Relaxed structures: I41md NbP(001) on C2/m In2Ge2O7(010)

6 cells of NbP(001) on 2 of In2Ge2O7(010), with [210] along [101]; the film is strained by +0.1% and −3.3% in the plane and +1.6% along its normal. The learned potential PET-MAD placed the film on the substrate, for up to three pairs of terminations. DFT then relaxed up to 6 Å on each side of the interface, with the rest of the substrate held and the rest of the film rigid, and the same atoms of each slab alone.

The interface (20 Ge, 20 In, 30 Nb, 70 O and 30 P atoms), relaxed in r2SCAN+rVV10:
170
Lattice="3.5105 6.5385 0 -6.3665 6.5385 0 0 0 50.4" pbc="T T F"
O 0.713 1.854 7.574
O -2.145 4.686 7.57
O -0.715 8.393 7.574
O -3.573 11.225 7.57
In -0.715 3.272 7.785
In -2.143 9.811 7.785
O -3.897 6.54 8.654
O 1.042 6.54 8.654
Ge -3.05 5.064 9.038
Ge 1.888 5.064 9.038
Ge -4.744 8.017 9.039
Ge 0.195 8.017 9.039
O -1.941 2.545 9.335
O 0.513 3.999 9.336
O -3.369 9.083 9.335
O -0.915 10.538 9.336
O 0.666 1.473 10.521
O -2.095 5.066 10.52
O -0.762 8.011 10.521
O -3.523 11.605 10.52
In -0.714 3.271 10.936
In -2.143 9.809 10.936
In -0.001 0.001 11.879
In -1.429 6.539 11.879
O -1.387 1.701 12.164
O -0.042 4.838 12.165
O -2.815 8.24 12.164
O -1.47 11.377 12.165
O -3.183 3.269 13.599
O 1.755 3.269 13.599
Ge -3.974 4.805 13.599
Ge 0.964 4.805 13.599
O -2.644 5.948 13.599
O 2.294 5.948 13.599
O -5.15 7.129 13.599
O -0.212 7.129 13.599
Ge -3.82 8.272 13.599
Ge 1.118 8.272 13.599
O -1.421 1.696 15.062
O -0.007 4.842 15.062
O -2.849 8.235 15.062
O -1.435 11.38 15.062
In 0 0 15.303
In -1.428 6.539 15.303
In -0.714 3.269 16.298
In -2.142 9.808 16.298
O 0.707 1.573 16.539
O -2.135 4.966 16.539
O -0.721 8.111 16.539
O -3.563 11.504 16.539
O -1.93 2.679 18.003
O 0.502 3.86 18.003
Ge -3.106 5.003 18.003
Ge 1.832 5.003 18.003
O -3.897 6.538 18.003
O 1.041 6.539 18.003
Ge -4.688 8.074 18.003
Ge 0.25 8.074 18.003
O -3.358 9.217 18.003
O -0.926 10.398 18.003
O 0.707 1.573 19.467
O -2.135 4.966 19.467
O -0.721 8.111 19.467
O -3.563 11.504 19.467
In -0.714 3.269 19.707
In -2.142 9.808 19.707
In 0 0 20.702
In -1.428 6.539 20.702
O -1.421 1.696 20.943
O -0.007 4.842 20.943
O -2.849 8.235 20.943
O -1.435 11.38 20.943
O -3.183 3.269 22.407
O 1.755 3.269 22.407
Ge -3.974 4.805 22.407
Ge 0.964 4.805 22.407
O -2.644 5.948 22.407
O 2.294 5.948 22.407
O -5.15 7.129 22.407
O -0.212 7.129 22.407
Ge -3.82 8.272 22.407
Ge 1.118 8.272 22.407
O -0.073 4.848 23.829
O -2.792 8.223 23.831
O -1.456 1.705 23.87
O -1.426 11.366 23.858
In -1.431 6.537 24.15
In 3.507 6.54 24.122
In -0.798 3.321 25.066
In -2.109 9.766 25.06
O 0.57 1.628 25.34
O -3.471 11.469 25.349
O -2.169 5.129 25.573
O -0.734 7.938 25.59
O 0.499 4.152 26.57
O -4.477 6.211 26.608
O -3.421 8.95 26.556
Ge 1.888 5.184 26.745
O 1.59 6.878 26.668
Ge -4.793 7.898 26.732
O -1.963 2.945 26.815
O -0.97 10.145 26.808
Ge -3.299 4.924 26.925
Ge 0.386 8.147 26.941
O 0.806 1.69 28.301
In -0.424 3.516 28.339
In -2.503 9.555 28.329
O -3.729 11.38 28.324
O -3.045 5.069 28.686
O 0.079 8.012 28.693
Nb -1.622 4.893 30.329
Nb 1.681 4.872 30.29
Nb -4.731 4.955 30.27
Nb 1.718 8.114 30.272
Nb -4.676 8.185 30.277
Nb -1.381 8.161 30.335
P 3.434 6.535 31.17
P 0.011 3.204 31.265
P 0.129 6.444 31.279
P -3.133 6.611 31.281
P -3.014 9.847 31.266
P 0.248 9.803 31.315
Nb 1.679 3.258 33.144
Nb -4.807 6.529 33.135
Nb 1.798 6.527 33.135
Nb -1.614 3.253 33.168
Nb -1.504 6.527 33.178
Nb -1.397 9.804 33.17
P -0.016 1.616 34.149
P -2.995 11.441 34.148
P -3.211 4.902 34.156
P 0.098 4.892 34.15
P -3.108 8.163 34.15
P 0.2 8.154 34.155
Nb 0.031 3.259 36.068
Nb -3.152 6.528 36.068
Nb 0.14 6.528 36.068
Nb 3.433 6.528 36.068
Nb -3.043 9.797 36.068
Nb 0.249 9.797 36.068
P -1.56 4.894 37.044
P 1.732 4.894 37.044
P -4.743 8.163 37.044
P -1.451 8.163 37.044
P 1.841 8.163 37.044
P -1.342 11.432 37.044
Nb -0.022 1.619 38.94
Nb -3.205 4.888 38.94
Nb 0.087 4.888 38.94
Nb -3.096 8.157 38.94
Nb 0.196 8.157 38.94
Nb -2.987 11.427 38.94
P -1.614 3.253 39.935
P 1.679 3.253 39.935
P -4.797 6.522 39.935
P -1.505 6.522 39.935
P 1.788 6.522 39.935
P -1.396 9.791 39.935
Nb -1.558 4.886 41.877
Nb 1.734 4.886 41.877
Nb -4.741 8.155 41.877
Nb -1.449 8.155 41.877
Nb 1.843 8.155 41.877
Nb -1.34 11.424 41.877
P 0.031 3.252 42.811
P -3.152 6.521 42.811
P 0.14 6.521 42.811
P 3.433 6.521 42.811
P -3.043 9.791 42.811
P 0.249 9.791 42.811

The strained slab of I41md NbP(001) alone (30 Nb and 30 P atoms), relaxed in r2SCAN+rVV10:
60
Lattice="3.5105 6.5385 0 -6.3665 6.5385 0 0 0 25.6" pbc="T T F"
Nb -1.787 4.878 6.556
Nb 1.505 4.878 6.556
Nb -4.971 8.147 6.556
Nb -1.678 8.147 6.556
Nb 1.614 8.147 6.556
Nb -1.569 11.416 6.556
P -0.196 3.243 7.423
P -3.379 6.512 7.423
P -0.086 6.512 7.423
P 3.206 6.512 7.423
P -3.27 9.782 7.423
P 0.023 9.782 7.423
Nb -1.841 3.243 9.334
Nb 1.452 3.243 9.334
Nb -5.024 6.512 9.334
Nb -1.732 6.512 9.334
Nb 1.561 6.512 9.334
Nb -1.622 9.781 9.334
P -0.249 1.608 10.325
P -3.432 4.878 10.325
P -0.14 4.878 10.325
P -3.323 8.147 10.325
P -0.031 8.147 10.325
P -3.214 11.416 10.325
Nb -0.192 3.243 12.23
Nb -3.376 6.512 12.23
Nb -0.083 6.512 12.23
Nb 3.209 6.512 12.23
Nb -3.267 9.781 12.23
Nb 0.026 9.781 12.23
P -1.784 4.878 13.206
P 1.508 4.878 13.206
P -4.967 8.147 13.206
P -1.675 8.147 13.206
P 1.618 8.147 13.206
P -1.566 11.416 13.206
Nb -0.246 1.603 15.102
Nb -3.429 4.872 15.102
Nb -0.137 4.872 15.102
Nb -3.32 8.142 15.102
Nb -0.028 8.142 15.102
Nb -3.211 11.411 15.102
P -1.838 3.237 16.098
P 1.455 3.237 16.098
P -5.021 6.507 16.098
P -1.729 6.507 16.098
P 1.564 6.507 16.098
P -1.619 9.776 16.098
Nb -1.782 4.87 18.039
Nb 1.51 4.87 18.039
Nb -4.965 8.14 18.039
Nb -1.673 8.14 18.039
Nb 1.62 8.14 18.039
Nb -1.564 11.409 18.039
P -0.193 3.236 18.974
P -3.376 6.506 18.974
P -0.083 6.506 18.974
P 3.209 6.506 18.974
P -3.267 9.775 18.974
P 0.026 9.775 18.974
